Relaxed surfaces of Ca3Al2O6 (R3)

Miller indices refer to the conventional cell with roughly a = 10.8 Å, c = 13.2 Å. A slab's termination, or an adsorbate's site, needn't be the most stable one. Unless it was free, the lattice is the bulk crystal's, which may come from another functional.

A (10-11) slab (12 Al, 18 Ca and 36 O atoms), relaxed in r2SCAN with the first 26 atoms held:
66
Lattice="7.6879 0 0 0.0183 7.6878 0 0 0 30.3217" pbc="T T F"
Al 5.707 2.022 12.839
O 3.983 1.824 12.904
Al 2.035 5.429 13.112
Al 2.286 2.059 13.195
Ca 5.848 5.834 13.244
O 6.358 3.566 13.318
O 6.163 0.469 13.475
O 1.859 3.725 13.599
O 0.484 6.066 13.571
O 3.581 5.91 13.759
O 2.032 1.154 14.659
Ca 4.099 0.105 14.989
Ca 0.031 0.031 15.124
Ca 7.594 4.099 15.198
Ca 3.662 4.16 15.343
O 6.086 6.167 15.566
O 7.262 2.033 16.248
O 1.74 4.241 16.604
O 4.246 1.516 16.82
Ca 1.801 1.796 16.885
O 5.513 3.988 16.922
O 3.748 6.199 16.947
Al 5.452 5.712 17.12
O 1.177 7.259 17.124
Al 5.801 2.291 17.156
Al 2.083 5.796 17.379
Ca 7.587 4.168 7.75
O 5.838 5.453 7.796
Ca 3.998 4.159 7.991
O 7.412 2.076 8.446
O 1.874 4.466 8.608
O 4.356 2.166 9.075
Ca 1.833 1.879 9.307
Al 6.068 2.382 9.533
Al 5.735 5.607 9.573
O 4.01 5.622 9.723
O 1.992 7.462 9.711
Al 2.292 5.754 9.785
O 6.524 4.076 9.882
Ca 4.222 0.327 10.785
O 6.112 6.62 10.914
O 6.229 1.74 11.149
O 1.715 5.379 11.381
O 1.495 1.825 11.645
Ca 0.263 7.616 11.554
Ca 0.2 3.692 11.652
Ca 4.088 0.218 18.711
O 5.929 6.344 18.691
O 6.173 1.695 18.822
O 1.778 5.679 19.083
Ca 0.165 7.599 19.062
Ca 0.353 3.73 19.226
O 1.514 1.748 19.337
O 3.99 1.823 20.498
Al 5.717 2.114 20.483
Al 2.33 2.284 20.822
O 6.39 3.657 20.775
Al 2.059 5.607 20.816
Ca 5.853 5.73 20.856
O 1.881 3.911 21.049
O 3.626 6.316 21.235
O 0.524 6.391 21.3
O 6.104 0.761 21.606
Ca 3.992 0.448 22.307
O 2.074 1.418 22.348
Ca 0.282 0.365 22.584

A (10-11) slab (12 Al, 18 Ca and 36 O atoms), relaxed in r2SCAN with the first 24 atoms held:
66
Lattice="7.6879 0 0 0.0183 7.6878 0 0 0 29.1999" pbc="T T F"
Al 5.782 2.273 11.828
Al 5.434 5.694 11.791
O 1.159 7.24 11.795
Al 2.064 5.777 12.05
O 5.918 6.344 13.334
Ca 4.15 0.24 13.415
O 6.189 1.844 13.493
O 1.833 5.49 13.748
Ca 0.25 3.643 13.924
Ca 0.114 7.575 13.863
O 1.507 1.718 14.002
Al 5.707 2.022 15.198
O 3.983 1.824 15.263
Al 2.035 5.429 15.471
Al 2.286 2.059 15.554
Ca 5.848 5.834 15.603
O 6.358 3.566 15.677
O 6.163 0.469 15.834
O 0.484 6.066 15.93
O 1.859 3.725 15.959
O 3.581 5.91 16.118
O 2.032 1.154 17.018
Ca 4.099 0.105 17.348
Ca 0.031 0.031 17.483
O 3.647 2.036 6.976
Al 5.178 2.085 7.757
Al 2.238 2.121 7.915
Ca 5.743 5.929 7.899
O 1.484 3.641 8.042
Al 1.808 5.333 8.029
O 0.318 6.098 8.153
O 5.711 0.558 8.272
O 5.6 3.605 8.417
O 3.399 5.783 8.43
O 2.034 1.139 9.274
Ca 7.624 0.049 9.786
Ca 3.961 7.623 9.813
Ca 7.404 4.022 9.887
Ca 3.813 4.107 10.083
O 5.983 6.166 10.182
O 7.235 1.991 10.888
O 1.709 4.282 11.119
O 4.2 1.57 11.419
O 5.598 3.985 11.579
O 3.732 6.138 11.597
Ca 1.755 1.817 11.655
Ca 7.59 4.137 17.693
O 5.956 6.252 17.885
Ca 3.712 4.167 17.956
O 7.302 2.047 18.569
O 4.323 1.738 19.085
O 1.726 4.131 19.11
Ca 1.88 1.723 19.194
O 3.661 6.055 19.347
O 1.139 7.147 19.335
O 5.744 4.135 19.362
Al 5.429 5.866 19.542
Al 5.922 2.395 19.583
Al 1.996 5.729 19.901
O 5.824 6.802 20.928
Ca 4.254 0.737 21.242
O 6.312 1.981 21.25
O 1.925 1.578 21.427
Ca 0.188 7.601 21.354
Ca 0.605 3.418 21.463
O 1.361 5.531 21.523

A (0001) slab (18 Al, 27 Ca and 54 O atoms), relaxed in r2SCAN with the first 47 atoms held:
99
Lattice="10.8593 0 0 5.4297 9.4045 0 0 0 29.7286" pbc="T T F"
O 12.633 5.07 11.959
O 8.934 5.333 11.959
O 11.011 8.405 11.959
Ca 5.43 3.135 12.136
O 8.894 0.775 12.348
O 1.654 1.315 12.348
Ca 11.218 3.289 12.298
O 5.741 7.314 12.348
Ca 8.098 7.449 12.298
Ca 13.261 8.071 12.298
Ca 0 0 13.32
Al 8.384 4.659 13.501
Al 13.491 4.931 13.501
Al 10.702 9.218 13.501
O 4.811 1.482 13.674
O 7.17 3.425 13.674
O 4.308 4.497 13.674
O 9.789 3.895 14.179
O 13.451 6.53 14.179
O 9.338 8.384 14.179
O 12.601 3.735 14.448
O 7.794 6.028 14.448
O 12.183 9.045 14.448
Ca 2.609 1.336 14.455
Ca 8.398 1.591 14.455
Ca 5.282 6.477 14.455
O 10.927 1.666 14.987
O 6.839 8.513 14.987
O 14.813 8.63 14.987
Ca 5.43 3.135 15.193
Al 11.052 3.38 15.253
Al 8.26 7.547 15.253
Al 13.265 7.882 15.253
O 7.203 1.935 16.408
O 3.504 2.199 16.408
O 5.582 5.27 16.408
Ca 0 0 16.585
Ca 5.789 0.154 16.747
Ca 2.669 4.314 16.747
Ca 7.832 4.936 16.747
O 11.171 4.18 16.798
O 8.894 7.045 16.798
O 12.514 7.584 16.798
Ca 10.859 6.27 17.769
Al 2.955 1.524 17.95
Al 8.062 1.797 17.95
Al 5.273 6.083 17.95
O 10.812 2.157 7.479
O 14.444 8.285 7.479
O 7.321 8.366 7.479
Ca 8.972 1 7.792
Ca 1.809 1.135 7.792
Ca 5.508 7.27 7.792
Al 10.658 3.025 9.024
Al 13.77 7.717 9.024
Al 8.15 8.067 9.024
O 9.875 4.532 9.23
O 12.856 6.286 9.23
O 9.847 7.991 9.23
O 2.264 0.183 9.792
O 9.569 1.87 9.792
O 4.456 7.352 9.792
O 12.213 2.85 9.894
O 7.221 6.807 9.894
O 13.144 9.152 9.894
Ca 5.349 0.416 10.175
Ca 7.824 4.424 10.175
Ca 3.116 4.564 10.175
Ca 10.859 6.27 10.223
O 3.921 2.262 10.632
O 6.94 2.265 10.632
O 5.428 4.878 10.632
Al 8.308 1.22 10.764
Al 2.333 1.599 10.764
Al 5.648 6.585 10.764
O 1.728 0.244 18.227
O 9.783 1.375 18.227
O 4.777 7.785 18.227
O 4.353 0.592 18.516
O 8.171 3.474 18.516
O 3.766 5.339 18.516
O 7.167 0.489 18.759
O 2.269 2.953 18.759
Ca 10.681 3.422 18.788
O 6.853 5.963 18.759
Ca 13.415 7.539 18.788
Ca 8.482 7.848 18.788
Ca 0 0 19.483
O 12.197 5.351 19.56
O 9.395 5.571 19.56
O 10.986 7.887 19.56
Al 5.652 0.266 19.719
Al 2.835 4.377 19.719
Al 7.803 4.761 19.719
Ca 10.859 6.27 20.958
O 5.527 0.999 21.231
O 3.532 4.118 21.231
O 7.23 4.287 21.231
Ca 5.43 3.135 21.638
